Relaxed structures from a DFT study of these cases:
- an O vacancy with added N near the interface of amorphous Al2O3 on amorphous InGaZnO4
- an O vacancy near the interface of amorphous Al2O3 on amorphous InGaZnO4

They can include metastable forms and reference structures, such as a clean host or a free molecule. Learned potentials proposed many of the starting structures, and made any amorphous part.

A periodic cell (Al52Ga20In20NO157Zn20, charge +3, net moment 2 μB), relaxed in r2SCAN:
270
Lattice="11 0 0 0 11 0 0 0 25.6374" pbc="T T T"
O 0.276 9.94 0.249
Ga 8.275 3.741 0.314
O 7.591 9.511 0.272
In 2.59 3.992 0.539
O 5.683 7.205 0.609
Zn 6.889 0.264 0.674
Zn 3.591 0.564 0.709
O 9.003 5.334 0.998
Ga 5.708 5.336 1.081
In 3.596 7.568 1.111
O 1.417 7.743 1.15
In 9.426 9.117 1.113
O 5.934 3.276 1.209
In 10.979 6.163 1.176
O 3.859 5.423 1.403
O 3.126 2.248 1.648
O 9.044 2.671 1.628
O 3.366 9.827 1.619
O 0.431 0.995 1.741
Zn 10.954 2.914 1.657
Zn 1.493 9.686 1.818
O 5.694 0.366 2.236
O 0.916 4.481 2.225
O 9.709 7.533 2.547
Ga 5.795 2.142 2.595
O 8.829 10.533 2.644
Zn 8.459 5.826 2.814
O 6.436 5.668 2.852
Ga 10.41 0.346 3.095
O 4.41 7.807 3.126
Ga 2.907 2.081 3.438
Zn 8.822 2.896 3.527
O 0.451 9.759 3.489
In 4.415 9.998 3.458
O 1.136 6.744 3.756
O 7.109 2.04 3.926
O 4.63 2.783 3.913
Zn 4.982 4.821 3.931
Ga 1.331 4.884 4.008
Ga 10.819 8.002 3.966
O 3.05 0.444 4.213
O 9.291 4.629 4.162
Zn 2.957 7.183 4.299
In 6.16 7.501 4.258
In 7.679 0.056 4.447
O 10.031 1.537 4.408
O 1.696 3.007 4.407
O 6.169 9.614 4.542
O 3.211 5.241 4.629
Zn 1.689 10.261 4.924
O 8.035 7.118 4.992
O 3.049 8.91 5.148
Ga 5.791 2.539 5.504
O 6.181 4.358 5.472
Zn 0.142 2.688 5.613
In 8.267 5.18 5.83
O 10.8 8.206 5.785
O 0.787 4.824 5.891
O 8.845 10.282 5.97
O 5.197 6.896 6.077
O 6.924 1.348 6.379
In 2.767 4.029 6.358
O 4.215 2.398 6.628
Zn 0.348 6.496 6.657
In 8.763 8.304 6.651
O 1.068 10.777 6.703
In 4.061 8.374 6.882
Zn 2.835 0.909 7.002
O 9.816 2.448 7.093
O 1.55 2.51 7.209
Zn 5.662 5.428 7.281
O 9.465 6.348 7.314
O 4.364 10.459 7.328
In 9.996 0.317 7.351
O 1.925 7.532 7.504
Ga 0.998 9.123 7.551
O 7.433 4.565 7.664
O 7.039 8.837 7.806
In 6.475 10.864 7.8
In 7.938 2.596 8.11
O 4.003 4.553 8.101
O 10.269 9.162 8.288
Ga 4.343 2.673 8.602
O 8.329 0.511 8.721
In 0.18 3.071 8.711
O 6.048 2.042 8.873
Zn 8.532 5.599 8.904
O 4.24 8.32 9.009
O 3.299 1.134 9.078
O 2.014 9.71 9.176
Ga 3.92 10.232 9.202
O 10.851 1.053 9.388
O 5.898 6.072 9.362
O 9.326 3.847 9.467
Zn 2.33 7.696 9.521
In 6.295 8.123 9.615
Zn 1.581 0.439 9.885
O 1.568 4.013 9.941
Ga 4.382 5.235 9.918
O 8.429 7.263 9.939
Ga 10.062 8.192 9.856
O 5.673 10.396 9.967
O 0.476 7.093 10.142
O 4.26 3.443 10.471
In 9.295 0.371 10.663
Zn 6.108 1.422 10.668
O 3.144 6.368 10.76
Ga 2.596 3.017 11.179
O 9.703 9.404 11.195
O 7.93 1.77 11.297
In 1.056 5.525 11.355
O 1.953 1.351 11.531
In 8.999 3.5 11.518
Zn 8.125 6.967 11.795
O 3.468 9.236 11.777
O 7.831 5.1 11.974
Ga 4.246 7.39 12.027
O 6.01 8.281 11.98
O 10.893 3.6 12.101
Zn 5.149 10.192 12.132
O 5.145 1.097 12.273
O 5.195 5.809 12.423
O 2.35 4.084 12.718
O 10.148 0.373 12.797
Ga 0.912 1.008 12.973
Ga 9.974 9.293 13.089
Al 6.582 5.015 13.162
O 0.373 5.728 13.327
O 8.447 8.007 13.31
Ga 2.398 9.102 13.319
O 0.593 8.381 13.364
Zn 3.913 4.767 13.523
O 3.182 7.333 13.512
Ga 5.791 1.891 13.724
O 5.597 3.668 13.688
Al 0.704 3.988 13.682
Ga 6.719 8.439 13.847
O 8.408 3.207 13.913
O 1.718 10.726 13.943
N 7.856 2.108 14.096
O 6.312 10.205 14.061
O 0.768 2.287 14.217
Al 0.62 6.982 14.5
O 7.208 5.718 14.704
O 9.555 9.795 14.826
In 9.444 0.783 14.961
O 3.217 9.242 15.138
O 4.057 5.681 15.324
Al 3.599 7.514 15.332
O 5.67 7.633 15.268
O 5.282 1.393 15.434
O 0.813 4.317 15.543
O 10.215 7.114 15.55
Al 8.593 6.407 15.718
O 1.92 6.781 15.654
Al 2.015 10.393 15.718
Al 6.172 10.864 15.695
O 3.04 3.351 15.782
Al 5.735 5.752 15.838
Al 1.297 2.546 15.962
Al 2.42 5.062 16.03
Al 9.897 8.782 16.248
O 7.795 0.241 16.297
O 10.374 2.056 16.316
O 8.173 8.077 16.329
O 2.06 1.01 16.364
Al 4.534 2.719 16.442
O 0.548 9.566 16.408
O 5.671 4.088 16.634
O 8.72 4.94 16.735
O 5.545 9.7 16.828
Al 9.427 3.352 16.972
Al 6.527 8.17 16.96
O 3.925 7.637 17.303
O 7.804 2.706 17.369
O 6.571 6.298 17.375
Al 7.125 4.346 17.591
O 2.739 10.174 17.697
O 2.501 5.208 17.809
Al 7.779 1.038 17.871
Al 4.192 9.287 17.861
O 4.191 1.958 17.981
O 1.349 2.655 18.053
Al 1.016 9.552 18.126
Al 2.539 1.059 18.173
Al 2.755 6.854 18.375
O 10.154 9.02 18.48
O 10 3.399 18.63
O 1.352 7.879 18.572
O 6.358 0.448 18.68
O 9.303 0.749 18.733
Al 1.282 4.321 18.746
O 6.773 8.442 18.725
O 0.842 0.219 18.846
Al 10.821 1.803 18.855
O 0.068 5.593 18.867
Al 7.205 6.729 19.152
O 7.479 4.726 19.296
O 8.956 6.736 19.286
Al 10.701 7.33 19.258
Al 9.413 4.957 19.408
Al 5.032 1.473 19.529
O 4.543 9.293 19.638
Al 9.47 10.225 19.647
Al 6.349 9.911 19.834
O 3.26 0.842 19.931
O 3.458 6.698 19.984
O 5.944 6.344 20.347
O 5.962 2.779 20.449
O 1.941 4.226 20.406
O 0.456 1.925 20.536
O 7.982 10.159 20.504
Al 0.999 0.175 20.75
Al 6.114 4.592 20.836
Al 4.858 7.725 20.782
O 2.024 9.695 20.799
O 5.522 0.323 20.921
O 0.104 7.395 20.985
Al 3.727 10.383 20.995
O 9.786 4.671 21.078
O 10.449 10.352 21.066
Al 2.973 5.483 21.157
O 6.22 8.751 21.451
Al 1.336 2.997 21.566
O 4.383 4.549 21.681
Al 6.581 1.642 21.831
Al 1.64 8.159 21.785
Al 0.074 5.773 21.938
O 3.622 8.314 21.997
O 1.848 6.314 22.218
Al 7.594 9.607 22.152
O 8.242 2.335 22.252
O 7.173 4.864 22.314
O 1.025 0.425 22.545
Al 8.818 4.161 22.472
O 2.713 2.429 22.552
O 0.537 4.03 22.704
O 3.847 10.899 22.786
Al 10.599 10.232 22.883
O 6.998 0.105 23.007
Al 4.146 3.36 22.974
O 9.065 9.076 22.997
O 5.61 2.395 23.139
O 9.806 5.949 23.186
O 0.75 8.838 23.275
Al 2.476 0.83 23.352
O 5.018 6.49 23.5
Al 4.151 7.965 23.642
Al 6.559 5.801 23.711
Al 5.35 10.86 23.742
Al 9.282 7.479 23.822
Al 8.695 1.698 23.871
O 10.006 0.531 24.173
O 9.318 3.526 24.193
O 7.572 7.196 24.204
O 5.388 9.158 24.251
Al 0.095 3.969 24.378
O 4.083 3.522 24.728
O 2.841 8.092 24.778
O 2.155 0.555 25.012
Al 5.731 2.679 25.041
Al 1.053 8.416 25.03
O 6.677 4.629 25.077
O 5.19 0.852 25.208
O 7.503 1.964 25.179
O 1.027 5.171 25.249
Al 6.578 8.268 25.217
O 10.273 7.7 25.274
O 0.56 2.598 25.369
Al 0.447 0.771 25.519

A periodic cell (Al52Ga20In20NO157Zn20, charge -1), relaxed in r2SCAN:
270
Lattice="11 0 0 0 11 0 0 0 25.6374" pbc="T T T"
O 7.573 9.473 0.208
O 0.283 9.904 0.212
Ga 8.302 3.742 0.297
In 2.562 3.942 0.476
Zn 6.943 0.245 0.667
Zn 3.553 0.539 0.677
O 5.715 7.176 0.664
In 9.414 9.082 1.032
Ga 5.686 5.287 1.072
O 8.96 5.318 1.09
In 3.577 7.504 1.071
O 1.384 7.71 1.125
O 5.82 3.215 1.163
In 10.941 6.133 1.173
O 3.83 5.379 1.292
O 3.062 2.201 1.628
O 9.083 2.651 1.59
Zn 10.986 2.874 1.622
O 3.347 9.797 1.568
O 0.398 0.951 1.716
Zn 1.469 9.644 1.82
O 0.921 4.452 2.167
O 5.811 0.274 2.327
O 8.79 10.59 2.438
O 9.632 7.536 2.516
Ga 5.801 2.105 2.563
O 6.383 5.532 2.857
Zn 8.434 5.806 2.953
Ga 10.362 0.29 3.071
O 4.295 7.681 3.073
Ga 2.832 2.019 3.424
Zn 8.857 2.867 3.495
O 0.395 9.717 3.469
In 4.269 9.865 3.466
O 1.042 6.703 3.668
O 7.173 2.065 3.791
O 4.588 2.663 3.873
Ga 10.729 7.97 3.946
Zn 4.981 4.677 3.976
Ga 1.322 4.861 3.956
O 2.884 0.339 4.102
In 7.375 10.907 4.111
O 9.351 4.541 4.243
Zn 2.864 7.101 4.248
In 6.025 7.304 4.286
O 1.62 2.994 4.357
O 6.026 9.369 4.428
O 10.105 1.456 4.464
O 3.19 5.173 4.535
O 7.926 6.877 4.975
Zn 1.592 10.185 5.017
O 2.942 8.824 5.083
Ga 5.673 2.406 5.505
O 6.162 4.201 5.516
O 8.767 10.063 5.459
Zn 0.09 2.962 5.648
O 10.646 8.114 5.739
O 6.54 0.865 5.897
O 0.83 4.914 5.87
In 8.275 4.973 5.956
O 5.029 6.808 6.1
In 2.759 4.036 6.359
In 9.759 0.546 6.481
O 4.092 2.311 6.558
In 8.669 8.233 6.578
Zn 0.279 6.54 6.73
O 0.817 10.747 6.704
In 3.855 8.301 6.897
O 9.662 2.636 6.974
Zn 2.682 0.932 7.105
O 1.442 2.531 7.161
O 4.079 10.408 7.272
Zn 5.618 5.389 7.377
O 9.399 6.292 7.367
O 1.726 7.693 7.581
In 6.319 10.818 7.635
O 6.997 8.793 7.72
O 7.407 4.45 7.776
Ga 0.805 9.304 7.891
O 3.96 4.498 7.988
O 8.404 0.41 8.121
In 8.054 2.561 8.48
Ga 4.375 2.721 8.529
O 6.048 1.906 8.586
O 10.091 9.041 8.557
In 0.231 3.053 8.81
Zn 8.511 5.517 9.026
O 4.163 8.328 8.982
O 3.286 1.187 9.105
Ga 3.851 10.226 9.196
O 5.898 6.072 9.263
O 1.933 9.77 9.348
O 10.943 1.087 9.459
O 9.414 3.801 9.599
Zn 2.277 7.606 9.554
In 6.281 8.126 9.578
O 5.673 10.434 9.701
O 1.71 3.913 9.963
In 9.329 10.955 9.98
Zn 1.62 0.512 10.138
Ga 9.983 7.899 10.077
O 8.33 7.073 10.181
O 0.503 6.949 10.334
O 4.546 3.396 10.361
Ga 4.707 5.268 10.396
Zn 6.066 1.267 10.504
O 8.036 1.529 10.553
O 3.213 6.429 10.761
Ga 2.874 3.007 11.149
O 9.808 9.385 11.242
In 1.279 5.382 11.559
O 2.148 1.428 11.697
In 9.113 2.914 11.7
O 5.971 8.389 11.661
O 3.486 9.398 11.828
Zn 7.418 6.422 11.979
Ga 4.295 7.526 11.968
O 10.897 3.8 12.117
O 5.4 5.891 12.062
O 5.314 1.067 12.232
O 7.992 4.593 12.305
Zn 5.292 10.138 12.379
O 2.865 4.237 12.481
O 10.139 1.157 12.735
Ga 9.877 8.946 13.029
Ga 0.953 1.331 13.08
O 8.376 7.766 13.197
Ga 2.376 9.18 13.302
O 0.617 8.304 13.385
Zn 4.33 4.887 13.481
O 3.324 7.407 13.512
O 0.734 5.62 13.649
Ga 5.946 1.98 13.652
O 7.81 2.219 13.712
Al 10.971 4.064 13.871
O 1.519 10.787 13.903
O 5.822 3.764 13.984
Al 7.668 4.106 13.985
O 6.354 10.087 14.126
O 0.98 2.675 14.313
Ga 7.161 8.446 14.39
O 9.512 9.938 14.515
Al 0.707 7.021 14.625
In 9.288 1.065 14.738
N 9.429 4.162 14.863
O 7.339 5.662 14.971
O 3.11 9.274 15.117
O 5.317 1.421 15.35
Al 3.679 7.551 15.334
O 4.131 5.718 15.359
O 5.7 7.637 15.362
O 10.161 7.21 15.519
Al 9.012 5.827 15.604
Al 1.908 10.45 15.646
Al 6.186 10.916 15.694
O 3.078 3.415 15.832
O 1.989 6.809 15.769
Al 5.814 5.783 15.922
Al 9.779 8.942 15.996
Al 1.379 2.564 16.079
Al 2.5 5.08 16.126
O 8.028 8.515 16.14
O 7.826 0.359 16.203
O 2.198 1.021 16.287
O 10.499 1.882 16.356
Al 4.618 2.769 16.374
O 0.749 4.285 16.447
O 0.423 9.639 16.354
Al 9.77 3.522 16.689
O 5.746 4.122 16.767
O 5.527 9.785 16.867
Al 6.514 8.219 17.027
O 8.037 2.812 17.276
O 8.883 5.143 17.251
O 3.94 7.708 17.321
O 6.575 6.411 17.482
Al 7.256 4.343 17.657
O 2.683 10.188 17.69
Al 7.906 1.154 17.778
O 4.304 1.927 17.893
O 2.624 5.241 17.898
Al 4.155 9.351 17.858
Al 2.633 1.063 18.124
O 1.518 2.523 18.118
Al 0.933 9.578 18.074
Al 1.12 4.33 18.441
Al 2.737 6.909 18.358
O 10.272 3.466 18.524
O 1.357 7.961 18.576
O 10.142 9.067 18.556
O 6.5 0.546 18.665
O 9.327 0.808 18.762
Al 10.893 1.792 18.759
O 0.091 5.75 18.833
O 6.834 8.532 18.765
O 0.822 0.169 18.88
Al 9.454 5.033 19.214
Al 7.217 6.785 19.187
Al 10.676 7.422 19.277
O 7.449 4.731 19.374
O 8.941 6.814 19.425
Al 5.116 1.52 19.452
O 4.567 9.354 19.636
Al 9.475 10.291 19.662
Al 6.395 9.991 19.804
O 3.349 0.884 19.865
O 3.453 6.783 19.973
O 1.834 4.272 20.292
O 5.95 6.407 20.39
O 0.433 1.882 20.522
O 5.967 2.805 20.454
O 7.995 10.225 20.549
Al 0.966 0.161 20.751
Al 6.144 4.629 20.786
Al 4.846 7.777 20.76
O 5.562 0.362 20.887
O 9.79 4.678 20.946
O 2.087 9.75 20.866
Al 3.767 10.485 20.946
Al 2.933 5.467 21.018
O 0.133 7.449 20.998
O 10.441 10.324 21.101
Al 1.311 3.034 21.439
O 6.201 8.798 21.483
O 4.362 4.572 21.618
Al 6.585 1.663 21.808
Al 0.078 5.759 21.808
Al 1.683 8.149 21.772
O 3.625 8.249 22.03
O 8.255 2.332 22.238
O 1.849 6.267 22.167
Al 7.594 9.625 22.155
O 7.184 4.845 22.304
Al 8.864 4.182 22.376
O 2.69 2.441 22.468
O 0.998 0.412 22.57
O 0.475 3.985 22.64
O 3.872 10.936 22.764
Al 4.131 3.367 22.897
Al 10.605 10.207 22.887
O 6.99 0.109 23.032
O 9.053 9.063 23.009
O 5.607 2.408 23.121
O 9.796 5.923 23.087
Al 2.468 0.853 23.305
O 0.758 8.813 23.274
O 5.028 6.423 23.628
Al 4.149 7.893 23.645
Al 6.582 5.745 23.711
Al 5.347 10.817 23.747
Al 9.284 7.441 23.76
Al 8.684 1.702 23.857
O 9.982 0.519 24.189
O 9.31 3.53 24.187
O 7.585 7.146 24.197
Al 0.093 3.94 24.32
O 5.359 9.113 24.262
O 4.043 3.47 24.667
O 2.83 8.033 24.768
O 2.154 0.546 24.97
Al 5.703 2.644 25.01
Al 1.044 8.37 25.008
O 6.691 4.592 25.095
O 5.193 0.81 25.225
O 7.496 1.952 25.176
O 0.982 5.152 25.215
O 10.261 7.648 25.232
Al 6.562 8.206 25.201
O 0.579 2.576 25.327
Al 0.439 0.74 25.482

A periodic cell (Al52Ga20In20NO157Zn20, charge -1), relaxed in r2SCAN:
270
Lattice="11 0 0 0 11 0 0 0 25.6374" pbc="T T T"
O 7.591 9.473 0.242
Ga 8.295 3.734 0.319
O 0.289 9.91 0.253
In 2.574 3.938 0.491
Zn 6.903 0.234 0.644
Zn 3.58 0.52 0.682
O 5.722 7.173 0.658
Ga 5.701 5.288 1.089
O 8.974 5.313 1.086
In 3.59 7.503 1.081
O 1.399 7.703 1.123
In 9.426 9.083 1.09
O 5.869 3.217 1.181
In 10.955 6.13 1.156
O 3.845 5.378 1.307
O 3.091 2.193 1.62
O 9.073 2.646 1.617
Zn 10.975 2.874 1.649
O 3.367 9.77 1.566
O 0.41 0.958 1.759
Zn 1.495 9.624 1.842
O 0.929 4.453 2.167
O 5.754 0.276 2.26
O 9.676 7.504 2.541
Ga 5.828 2.078 2.569
O 8.85 10.537 2.562
O 6.415 5.536 2.873
Zn 8.467 5.769 2.956
Ga 10.424 0.28 3.148
O 4.353 7.686 3.086
Ga 2.875 1.999 3.417
In 4.356 9.87 3.442
Zn 8.867 2.813 3.535
O 0.45 9.691 3.501
O 1.122 6.698 3.683
O 7.181 1.992 3.821
O 4.625 2.651 3.882
Zn 5.029 4.664 4.003
Ga 1.364 4.848 3.95
Ga 10.787 7.935 3.968
O 2.947 0.317 4.093
O 1.655 2.97 4.339
O 9.334 4.51 4.254
Zn 2.939 7.095 4.287
In 6.089 7.315 4.302
In 7.514 10.899 4.275
O 6.124 9.384 4.4
O 10.106 1.433 4.536
O 3.229 5.154 4.546
O 7.966 6.883 5.043
Zn 1.676 10.146 5.012
O 3.043 8.811 5.133
Ga 5.707 2.362 5.52
O 6.199 4.16 5.535
Zn 0.094 2.885 5.627
O 8.853 10.09 5.681
O 0.831 4.856 5.845
O 10.703 8.065 5.759
O 6.609 0.865 6.002
In 8.286 4.958 5.979
O 5.084 6.78 6.107
In 2.768 3.986 6.334
O 4.103 2.268 6.547
Zn 0.313 6.472 6.729
In 8.737 8.21 6.68
O 0.928 10.689 6.717
In 9.869 0.499 6.802
O 9.678 2.622 7.048
In 3.939 8.259 6.954
Zn 2.72 0.872 7.086
O 1.455 2.492 7.146
O 4.179 10.356 7.332
Zn 5.636 5.36 7.387
O 9.441 6.222 7.388
O 1.81 7.588 7.581
In 6.386 10.801 7.75
O 7.409 4.441 7.815
O 7.005 8.763 7.799
Ga 0.856 9.19 7.833
O 3.963 4.471 7.973
O 8.411 0.382 8.355
In 8.031 2.556 8.53
Ga 4.351 2.693 8.519
O 10.145 8.879 8.451
O 6.013 1.875 8.615
In 0.221 3.058 8.773
Zn 8.541 5.511 9.038
O 3.284 1.146 9.077
O 4.192 8.288 9.073
O 10.905 1.013 9.233
Ga 3.851 10.181 9.229
O 5.888 6.079 9.279
O 1.935 9.708 9.316
O 9.442 3.823 9.649
Zn 2.23 7.537 9.568
In 6.296 8.118 9.665
O 5.643 10.399 9.874
Zn 1.577 0.503 9.988
O 1.665 3.887 9.989
Ga 9.975 7.919 10.059
O 8.299 7.081 10.202
In 9.363 0.196 10.365
O 4.497 3.397 10.357
Ga 4.672 5.26 10.366
O 0.451 6.897 10.366
Zn 5.987 1.346 10.558
O 7.908 1.709 10.589
O 3.163 6.364 10.767
Ga 2.844 2.974 11.178
O 9.752 9.36 11.237
O 2.086 1.368 11.589
In 1.147 5.285 11.605
In 9.093 2.991 11.739
O 3.352 9.323 11.785
O 5.875 8.455 11.947
O 5.391 5.915 12.031
Zn 7.501 6.375 11.982
Ga 4.187 7.491 11.956
O 5.007 1.235 12.195
O 10.966 3.582 12.249
O 10.074 0.982 12.346
Zn 4.973 10.319 12.303
O 8.055 4.642 12.405
O 2.8 4.192 12.535
Ga 0.84 1.251 12.922
Ga 9.785 8.998 13.057
O 8.282 7.837 13.202
Ga 2.245 9.099 13.278
Zn 4.296 4.899 13.443
O 0.501 8.259 13.391
O 7.631 2.111 13.451
O 3.221 7.345 13.491
Ga 5.805 2.043 13.608
O 0.461 5.565 13.623
Ga 6.653 8.468 13.765
O 1.463 10.741 13.816
O 5.82 3.84 14.041
Al 7.691 4.049 14.04
O 6.188 10.217 14.024
Al 10.986 3.909 14.077
O 0.899 2.381 14.331
O 9.497 10.083 14.513
Al 0.584 6.949 14.614
In 9.183 1.268 14.726
N 9.321 3.483 14.826
O 7.453 5.62 15.002
O 3.046 9.243 15.075
O 5.708 7.635 15.207
O 5.283 1.472 15.334
O 4.108 5.715 15.342
Al 3.595 7.519 15.31
O 10.158 7.281 15.579
Al 1.875 10.473 15.56
Al 6.146 10.959 15.63
O 1.93 6.76 15.697
O 3.061 3.397 15.795
Al 5.822 5.715 15.801
O 0.671 4.244 16.024
Al 9.799 9.05 15.955
Al 1.384 2.492 16.081
Al 2.419 5.038 16.061
Al 8.601 6.522 16.059
O 7.784 0.365 16.183
O 2.26 0.982 16.293
O 8.164 8.325 16.308
Al 4.594 2.783 16.387
O 0.434 9.698 16.352
O 10.609 1.845 16.644
Al 9.781 3.514 16.671
O 5.746 4.13 16.767
O 5.507 9.778 16.774
Al 6.503 8.261 16.911
O 8.915 5.139 17.173
O 6.677 6.437 17.328
O 3.934 7.68 17.274
O 8.052 2.788 17.351
Al 7.278 4.315 17.624
O 2.726 10.178 17.741
Al 7.885 1.12 17.787
O 2.504 5.22 17.834
Al 4.179 9.323 17.845
O 4.32 1.943 17.906
Al 2.646 1.06 18.135
O 1.59 2.6 18.075
Al 0.974 9.604 18.065
Al 2.719 6.881 18.323
O 10.335 3.541 18.511
O 1.371 7.964 18.542
Al 10.882 1.785 18.573
Al 1.153 4.302 18.646
O 10.202 9.111 18.599
O 6.472 0.504 18.654
O 6.733 8.518 18.7
O 0.864 0.215 18.84
O 9.303 0.802 18.776
O 0.132 5.768 18.901
Al 7.202 6.801 19.128
Al 9.469 5.063 19.195
O 7.451 4.781 19.323
O 8.944 6.85 19.303
Al 10.701 7.46 19.27
Al 5.125 1.524 19.459
O 4.55 9.352 19.64
Al 9.48 10.307 19.676
Al 6.378 9.973 19.796
O 3.356 0.913 19.881
O 3.449 6.749 19.937
O 5.945 6.412 20.34
O 0.442 1.93 20.44
O 5.999 2.816 20.443
O 1.876 4.256 20.353
O 7.988 10.156 20.521
Al 0.956 0.22 20.718
Al 4.834 7.777 20.739
Al 6.159 4.644 20.776
O 5.573 0.368 20.889
O 9.76 4.736 20.937
O 2.064 9.781 20.865
Al 3.751 10.498 20.936
O 0.107 7.495 21.006
Al 2.946 5.488 21.057
O 10.432 10.39 21.113
Al 1.294 3.002 21.472
O 6.187 8.785 21.48
O 4.38 4.588 21.628
Al 6.601 1.673 21.81
Al 0.052 5.796 21.804
Al 1.662 8.187 21.777
O 3.606 8.233 22.014
Al 7.59 9.612 22.146
O 8.272 2.344 22.248
O 1.82 6.285 22.16
O 7.194 4.864 22.296
Al 8.88 4.197 22.386
O 0.998 0.49 22.545
O 2.694 2.469 22.505
O 0.418 3.97 22.634
O 3.863 10.934 22.754
Al 4.147 3.384 22.91
Al 10.611 10.254 22.889
O 6.995 0.106 23.013
O 9.059 9.079 23.007
O 5.62 2.422 23.116
O 9.794 5.947 23.097
Al 2.471 0.864 23.314
O 0.768 8.867 23.287
O 5.033 6.435 23.61
Al 4.153 7.904 23.636
Al 6.587 5.755 23.712
Al 5.35 10.823 23.722
Al 9.285 7.466 23.775
Al 8.705 1.719 23.87
O 9.999 0.53 24.204
O 9.311 3.539 24.209
O 7.587 7.16 24.201
Al 0.098 3.927 24.332
O 5.371 9.122 24.258
O 4.065 3.486 24.68
O 2.837 8.041 24.766
O 2.157 0.534 24.977
Al 5.719 2.656 25.013
Al 1.054 8.393 25.018
O 6.694 4.595 25.093
O 5.191 0.82 25.192
O 7.502 1.946 25.177
O 1.001 5.143 25.205
O 10.27 7.667 25.242
Al 6.572 8.218 25.211
O 0.582 2.572 25.353
Al 0.453 0.74 25.521
